Relaxed crystal structures

Ti3Au2N2 (R-3m), relaxed in r2SCAN:
{"group": "R-3m", "cell": {"a": 3.061, "c": 33.518}, "sites": [["Ti", "3a", 0, 0, 0], ["Ti", "6c", 0, 0, 0.4013], ["N", "6c", 0, 0, 0.2961], ["Au", "6c", 0, 0, 0.1316]]}

Au2Ti4N3 (P-3m1), relaxed in PBEsol:
{"group": "P-3m1", "cell": {"a": 2.979, "c": 13.843}, "sites": [["N", "1a", 0, 0, 0], ["Ti", "2d", "1/3", "2/3", 0.0894], ["N", "2d", "2/3", "1/3", 0.1767], ["Ti", "2c", 0, 0, 0.2567], ["Au", "2d", "1/3", "2/3", 0.4143]]}

Au2Ti4N3 (R-3m), relaxed in r2SCAN:
{"group": "R-3m", "cell": {"a": 3.005, "c": 41.813}, "sites": [["N", "3a", 0, 0, 0], ["Ti", "6c", 0, 0, 0.3035], ["N", "6c", 0, 0, 0.3921], ["Ti", "6c", 0, 0, 0.0855], ["Au", "6c", 0, 0, 0.1957]]}

Ti4Au3N2 (P63/mmc), relaxed in r2SCAN:
{"group": "P6_3/mmc", "cell": {"a": 3.032, "c": 31.345}, "sites": [["Au", "4f", "1/3", "2/3", 0.0381], ["Ti", "4e", 0, 0, 0.1068], ["N", "4f", "2/3", "1/3", 0.1428], ["Ti", "4f", "1/3", "2/3", 0.1786], ["Au", "2b", 0, 0, 0.25]]}

Au3Ti6N4 (P-31m), relaxed in r2SCAN:
{"group": "P-31m", "cell": {"a": 5.228, "c": 13.83}, "sites": [["N", "2c", "1/3", "2/3", 0], ["Ti", "6k", 0.3486, 0, 0.0899], ["N", "6k", 0.6669, 0, 0.1765], ["Ti", "2e", 0, 0, 0.2525], ["Ti", "4h", "1/3", "2/3", 0.2586], ["Au", "6k", 0.3333, 0, 0.4133]]}

Hg2Ti4N3 (P-3m1), relaxed in r2SCAN:
{"group": "P-3m1", "cell": {"a": 3.049, "c": 14.287}, "sites": [["N", "1a", 0, 0, 0], ["Ti", "2d", "1/3", "2/3", 0.0863], ["N", "2d", "2/3", "1/3", 0.171], ["Ti", "2c", 0, 0, 0.2458], ["Hg", "2d", "1/3", "2/3", 0.4091]]}

Ti3Au2N2 (R-3m), relaxed in r2SCAN:
{"group": "R-3m", "cell": {"a": 2.998, "c": 34.7}, "sites": [["Ti", "3a", 0, 0, 0], ["Ti", "6c", 0, 0, 0.4021], ["N", "6c", 0, 0, 0.2978], ["Au", "6c", 0, 0, 0.2016]]}

Au3Ti8N6 (P63/mmc), relaxed in r2SCAN:
{"group": "P6_3/mmc", "cell": {"a": 3.003, "c": 51.213}, "sites": [["Au", "4f", "1/3", "2/3", 0.0235], ["Ti", "4e", 0, 0, 0.0662], ["N", "4f", "2/3", "1/3", 0.088], ["Ti", "4f", "1/3", "2/3", 0.1117], ["N", "4e", 0, 0, 0.136], ["Ti", "4f", "2/3", "1/3", 0.1604], ["N", "4f", "1/3", "2/3", 0.184], ["Ti", "4e", 0, 0, 0.2059], ["Au", "2d", "2/3", "1/3", 0.25]]}

Au9Ti24N16 (Cm), relaxed in r2SCAN:
{"group": "Cm", "cell": {"a": 5.219, "b": 9.035, "c": 25.532, "beta": 93.93}, "sites": [["Au", "2a", 0.6667, 0, 0], ["Au", "4b", 0.6577, 0.3363, 0], ["Ti", "2a", 0.0237, 0, 0.0904], ["Ti", "4b", 0.0225, 0.3334, 0.0869], ["Ti", "2a", 0.9632, 0, 0.9096], ["Ti", "4b", 0.9643, 0.3333, 0.9131], ["N", "2a", 0.3714, 0, 0.1318], ["N", "4b", 0.371, 0.3332, 0.1318], ["N", "2a", 0.283, 0, 0.8682], ["N", "4b", 0.2826, 0.3332, 0.8681], ["Ti", "2a", 0.7049, 0, 0.1788], ["Ti", "4b", 0.728, 0.3257, 0.1788], ["Ti", "2a", 0.5851, 0, 0.8211], ["Ti", "4b", 0.6081, 0.3257, 0.8212], ["N", "4b", 0.07, 0.3333, 0.2277], ["N", "4b", 0.9175, 0.3333, 0.7722], ["Ti", "2a", 0.4349, 0, 0.2766], ["Ti", "4b", 0.4124, 0.3258, 0.2766], ["Ti", "2a", 0.2495, 0, 0.7233], ["Ti", "4b", 0.227, 0.3257, 0.7233], ["N", "2a", 0.7689, 0, 0.3237], ["N", "4b", 0.7688, 0.3334, 0.3238], ["N", "2a", 0.5519, 0, 0.6762], ["N", "4b", 0.552, 0.3335, 0.6763], ["Ti", "2a", 0.1158, 0, 0.3649], ["Ti", "4b", 0.1172, 0.3334, 0.3684], ["Ti", "2a", 0.8707, 0, 0.6349], ["Ti", "4b", 0.8705, 0.3328, 0.6315], ["Au", "2a", 0.4748, 0, 0.4527], ["Au", "4b", 0.4799, 0.3338, 0.4528], ["Au", "2a", 0.1742, 0, 0.5478], ["Au", "4b", 0.1769, 0.3343, 0.5475]]}

Ti3Ag2N2 (R-3m), relaxed in r2SCAN:
{"group": "R-3m", "cell": {"a": 3.012, "c": 34.772}, "sites": [["Ti", "3a", 0, 0, 0], ["Ti", "6c", 0, 0, 0.4001], ["N", "6c", 0, 0, 0.2972], ["Ag", "6c", 0, 0, 0.133]]}

Hg3Ti6N4 (P63/mmc), relaxed in r2SCAN:
{"group": "P6_3/mmc", "cell": {"a": 3.095, "c": 41.646}, "sites": [["Hg", "4f", "1/3", "2/3", 0.0312], ["Ti", "4e", 0, 0, 0.0866], ["N", "4f", "2/3", "1/3", 0.11], ["Ti", "4f", "1/3", "2/3", 0.1399], ["N", "4e", 0, 0, 0.1698], ["Ti", "4f", "2/3", "1/3", 0.1934], ["Hg", "2c", "1/3", "2/3", 0.25]]}

Hg3Ti6N4 (P63/mmc), relaxed in PBEsol:
{"group": "P6_3/mmc", "cell": {"a": 3.071, "c": 41.312}, "sites": [["Hg", "4f", "1/3", "2/3", 0.031], ["Ti", "4e", 0, 0, 0.0865], ["N", "4f", "2/3", "1/3", 0.11], ["Ti", "4f", "1/3", "2/3", 0.1398], ["N", "4e", 0, 0, 0.1697], ["Ti", "4f", "2/3", "1/3", 0.1934], ["Hg", "2c", "1/3", "2/3", 0.25]]}

Hg3Ti6N4 (R-3m), relaxed in PBEsol:
{"group": "R-3m", "cell": {"a": 3.07, "c": 61.961}, "sites": [["Hg", "3a", 0, 0, 0], ["Ti", "6c", 0, 0, 0.3711], ["N", "6c", 0, 0, 0.2797], ["Ti", "6c", 0, 0, 0.0735], ["N", "6c", 0, 0, 0.4267], ["Ti", "6c", 0, 0, 0.2243], ["Hg", "6c", 0, 0, 0.1462]]}

Au9Ti24N16 (Cm), relaxed in r2SCAN:
{"group": "Cm", "cell": {"a": 5.176, "b": 8.967, "c": 25.947, "beta": 93.92}, "sites": [["Ti", "2a", 0.0007, 0, 0.002], ["Ti", "4b", 0.001, 0.333, 0.9986], ["N", "2a", 0.3482, 0, 0.0433], ["N", "4b", 0.3487, 0.3332, 0.0432], ["Ti", "2a", 0.6822, 0, 0.09], ["Ti", "4b", 0.7052, 0.326, 0.09], ["N", "4b", 0.0482, 0.3334, 0.1383], ["Ti", "2a", 0.4142, 0, 0.1866], ["Ti", "4b", 0.3902, 0.3252, 0.1866], ["N", "2a", 0.7505, 0, 0.2326], ["N", "4b", 0.7453, 0.335, 0.2326], ["Ti", "2a", 0.0963, 0, 0.28], ["Ti", "4b", 0.0965, 0.3333, 0.2801], ["N", "2a", 0.4428, 0, 0.3275], ["N", "4b", 0.4479, 0.335, 0.3275], ["Ti", "2a", 0.7796, 0, 0.3736], ["Ti", "4b", 0.8029, 0.3254, 0.3736], ["N", "4b", 0.1448, 0.3333, 0.4218], ["Ti", "2a", 0.508, 0, 0.4701], ["Ti", "4b", 0.487, 0.3258, 0.4701], ["N", "2a", 0.8437, 0, 0.5168], ["N", "4b", 0.8433, 0.3334, 0.5168], ["Ti", "2a", 0.1912, 0, 0.5586], ["Ti", "4b", 0.1926, 0.3338, 0.5612], ["Au", "2a", 0.5564, 0, 0.6455], ["Au", "4b", 0.5528, 0.337, 0.6451], ["Ti", "2a", 0.9163, 0, 0.7376], ["Au", "4b", 0.9237, 0.3306, 0.737], ["Au", "2a", 0.2518, 0, 0.8242], ["Ti", "4b", 0.2667, 0.3307, 0.8236], ["Au", "2a", 0.6375, 0, 0.9114], ["Au", "4b", 0.6287, 0.3305, 0.9146]]}
